Relaxed surfaces of BaCl2 (P63/mmc)

Miller indices refer to the conventional cell with roughly a = 5.3 Å, c = 6.8 Å. A slab's termination, or an adsorbate's site, needn't be the most stable one. Unless it was free, the lattice is the bulk crystal's, which may come from another functional.

A (10-11) slab (16 Ba and 32 Cl atoms), relaxed in r2SCAN+rVV10 with the first 18 atoms held:
48
Lattice="8.6454 0 0 -3.1912 10.0086 0 0 0 30.9689" pbc="T T F"
Ba 2.495 0.796 13.272
Ba 0.899 5.8 13.272
Cl -0.464 2.609 13.588
Cl -2.06 7.613 13.588
Ba 5.222 4.422 13.904
Ba 3.627 9.426 13.904
Cl 5.222 1.665 15.168
Cl 3.627 6.669 15.168
Cl 2.263 3.478 15.484
Cl 0.667 8.482 15.484
Cl 0.899 0.287 15.8
Cl -0.696 5.291 15.8
Ba -0.696 2.535 17.065
Ba -2.292 7.539 17.065
Cl 4.99 4.348 17.381
Cl 3.395 9.352 17.381
Ba 3.627 1.156 17.697
Ba 2.031 6.161 17.697
Cl 5.657 2.281 8.075
Cl 3.75 6.739 8.12
Cl 4.844 9.883 8.368
Ba 1.999 9.334 9.177
Ba 3.521 4.013 9.298
Cl 2.417 1.198 9.421
Cl 0.671 5.146 9.834
Ba -0.654 2.426 10.069
Ba 6.059 7.663 10.088
Cl 6.059 4.732 10.981
Cl 0.159 8.317 11.367
Cl 0.085 0.054 11.695
Cl 5.4 1.154 11.674
Cl 3.358 7.258 11.659
Cl 2.81 3.646 12.205
Cl 0.121 8.315 18.764
Cl 0.722 0.798 19.295
Cl 6.036 1.898 19.274
Cl -0.428 4.702 19.31
Cl 2.772 3.644 19.602
Cl 5.516 7.228 19.988
Ba 5.517 4.297 20.881
Ba 3.585 9.534 20.9
Cl 2.259 6.814 21.135
Cl 3.704 0.754 21.548
Ba -0.591 7.948 21.671
Ba 0.932 2.626 21.792
Cl 6.732 2.077 22.601
Cl -0.819 5.222 22.849
Cl -2.726 9.679 22.894

A (10-11) slab (8 Ba and 16 Cl atoms), relaxed in r2SCAN+rVV10 with the first 9 atoms held:
24
Lattice="5.2525 0 0 2.6263 8.2368 0 0 0 30.6529" pbc="T T F"
Ba 5.253 2.619 13.272
Cl 2.626 0.35 13.588
Ba 2.626 6.319 13.904
Cl 5.253 5.481 15.168
Cl 2.626 3.213 15.484
Cl 5.253 0.944 15.8
Ba 2.626 0.107 17.065
Cl 2.626 6.075 17.381
Ba 5.253 3.806 17.697
Cl 2.626 8.094 8.148
Cl 5.253 5.96 8.313
Ba 2.626 5.292 9.592
Ba 2.626 0.513 9.672
Cl 5.253 2.786 10.011
Cl 2.626 8.008 11.484
Cl 5.253 5.694 11.92
Cl 2.626 3.627 12.215
Cl 2.626 3.105 19.17
Cl 5.253 0.893 19.442
Cl 5.253 6.923 19.86
Ba 2.626 5.822 20.656
Ba 2.626 1.294 21.503
Cl 5.253 3.878 21.613
Cl 2.626 8.112 22.746

A (11-24) slab (16 Ba and 32 Cl atoms), relaxed in r2SCAN+rVV10 with the first 24 atoms held:
48
Lattice="9.0976 0 0 0 12.5503 0 0 0 25.8586" pbc="T T F"
Cl 3.033 2.818 10.774
Ba 6.065 2.818 10.774
Cl 4.549 5.955 10.774
Ba 3.033 9.093 10.774
Cl 6.065 9.093 10.774
Cl 4.549 12.231 10.774
Ba 1.516 0.62 12.211
Cl 7.581 0.62 12.211
Cl 0 3.757 12.211
Cl 1.516 6.895 12.211
Ba 7.581 6.895 12.211
Cl 0 10.032 12.211
Cl 4.549 1.559 13.648
Ba 3.033 4.696 13.648
Cl 6.065 4.696 13.648
Cl 4.549 7.834 13.648
Cl 3.033 10.972 13.648
Ba 6.065 10.972 13.648
Cl 1.516 2.498 15.085
Ba 7.581 2.498 15.085
Cl 0 5.636 15.085
Ba 1.516 8.773 15.085
Cl 7.581 8.773 15.085
Cl 0 11.911 15.085
Cl 1.014 2.335 7.724
Cl 8.084 8.61 7.724
Cl 4.361 4.109 7.75
Cl 4.737 10.384 7.75
Ba 3.548 0.788 8.027
Ba 5.55 7.063 8.027
Cl 6.563 1.326 8.207
Cl 2.534 7.601 8.207
Ba 1.64 4.882 9.137
Ba 7.457 11.157 9.137
Cl 7.688 5.351 9.487
Cl 1.409 11.626 9.487
Cl 3.139 6.24 16.372
Cl 5.958 12.515 16.372
Ba 2.908 0.434 16.722
Ba 6.189 6.709 16.722
Cl 7.083 3.99 17.652
Cl 2.014 10.265 17.652
Ba 1.001 4.528 17.832
Ba 8.096 10.803 17.832
Cl 0.188 1.207 18.109
Cl 3.535 2.981 18.134
Cl 8.91 7.482 18.109
Cl 5.563 9.256 18.134

A (0001) slab (8 Ba and 16 Cl atoms), relaxed in r2SCAN+rVV10 with the first 10 atoms held:
24
Lattice="5.2525 0 0 0 9.0976 0 0 0 29.5337" pbc="T T F"
Cl 2.626 1.516 13.05
Ba 0 3.033 13.05
Cl 0 6.065 13.05
Ba 2.626 7.581 13.05
Cl 0 0 14.767
Cl 2.626 4.549 14.767
Ba 2.626 1.516 16.484
Cl 0 3.033 16.484
Ba 0 6.065 16.484
Cl 2.626 7.581 16.484
Cl 0 8.521 7.851
Cl 0 3.153 8.415
Ba 2.626 1.312 9.182
Ba 0 5.982 9.485
Cl 2.626 7.439 10.065
Cl 2.626 4.156 10.878
Cl 0 0.602 11.093
Cl 2.626 3.947 18.441
Cl 0 0.393 18.655
Cl 0 6.207 19.469
Ba 2.626 7.664 20.048
Ba 0 3.236 20.352
Cl 2.626 1.396 21.118
Cl 2.626 5.126 21.683

A (11-23) slab (28 Ba and 56 Cl atoms), relaxed in r2SCAN+rVV10 with the first 32 atoms held:
84
Lattice="11.3982 0 0 4.1369 16.6835 0 0 0 27.8788" pbc="T T F"
Cl 6.205 2.701 11.782
Cl 13.973 11.043 11.782
Cl 3.961 0.07 12.214
Ba 2.751 2.851 12.214
Cl 11.728 8.412 12.214
Ba 10.518 11.193 12.214
Cl 0.506 0.22 12.645
Cl 8.274 8.562 12.645
Cl 8.45 0.37 13.077
Ba 6.029 5.932 13.077
Cl 4.819 8.712 13.077
Ba 13.797 14.273 13.077
Cl 2.575 6.082 13.508
Cl 10.342 14.423 13.508
Cl 11.728 3.451 13.939
Ba 10.518 6.232 13.939
Cl 8.098 11.793 13.939
Ba 6.888 14.573 13.939
Cl 8.274 3.601 14.371
Cl 4.643 11.943 14.371
Ba 6.029 0.971 14.802
Cl 4.819 3.751 14.802
Ba 2.399 9.312 14.802
Cl 12.587 12.093 14.802
Cl 2.575 1.121 15.234
Cl 10.342 9.462 15.234
Ba 10.518 1.271 15.665
Cl 8.098 6.832 15.665
Ba 6.888 9.612 15.665
Cl 4.467 15.174 15.665
Cl 4.643 6.982 16.096
Cl 12.411 15.324 16.096
Cl 7.839 5.639 7.543
Cl 5.342 14.417 7.493
Cl 10.173 14.64 7.573
Ba 7.9 12.807 7.788
Cl 12.956 10.139 8.437
Cl 5.425 11.047 8.54
Cl 8.019 1.693 8.825
Ba 5.935 3.765 8.807
Cl 4.152 1.226 8.934
Ba 14.322 12.762 8.966
Cl 11.895 6.353 9.33
Ba 9.146 7.492 9.457
Cl 8.941 10.556 9.621
Cl 0.877 2.534 9.88
Ba 5.781 16.242 9.852
Cl 14.041 15.803 10.004
Cl 6.01 7.844 10.057
Ba 10.521 16.101 10.245
Ba 2.739 8.06 10.323
Cl 3.971 5.146 10.582
Cl 11.836 13.362 10.627
Cl 8.087 13.822 10.582
Ba 9.638 2.378 11.297
Cl 8.743 5.297 11.446
Ba 6.219 10.74 11.422
Cl 4.928 13.608 11.386
Ba 10.129 12.605 16.331
Cl 8.947 15.409 16.47
Ba 2.264 4.107 16.568
Cl 12.71 7.063 16.592
Cl 10.38 4.712 16.964
Cl 6.931 12.956 16.964
Cl 7.983 1.898 17.258
Ba 6.685 4.629 17.338
Ba 14.456 13.193 17.636
Cl 13.365 10.284 17.661
Cl 4.738 1.669 18.054
Cl 0.783 2.062 18.17
Ba 10.188 7.509 18.231
Cl 8.967 10.316 18.157
Ba 6.457 16.208 18.198
Cl 5.364 10.256 18.411
Cl 14.21 16.057 18.825
Ba 11.14 16.188 18.803
Cl 3.996 4.932 18.927
Ba 3.49 7.873 18.881
Cl 11.576 13.165 18.924
Cl 7.31 6.933 19.183
Ba 7.352 12.147 19.842
Cl 5 13.816 19.948
Cl 8.546 14.936 20.124
Cl 12.294 7.602 20.325
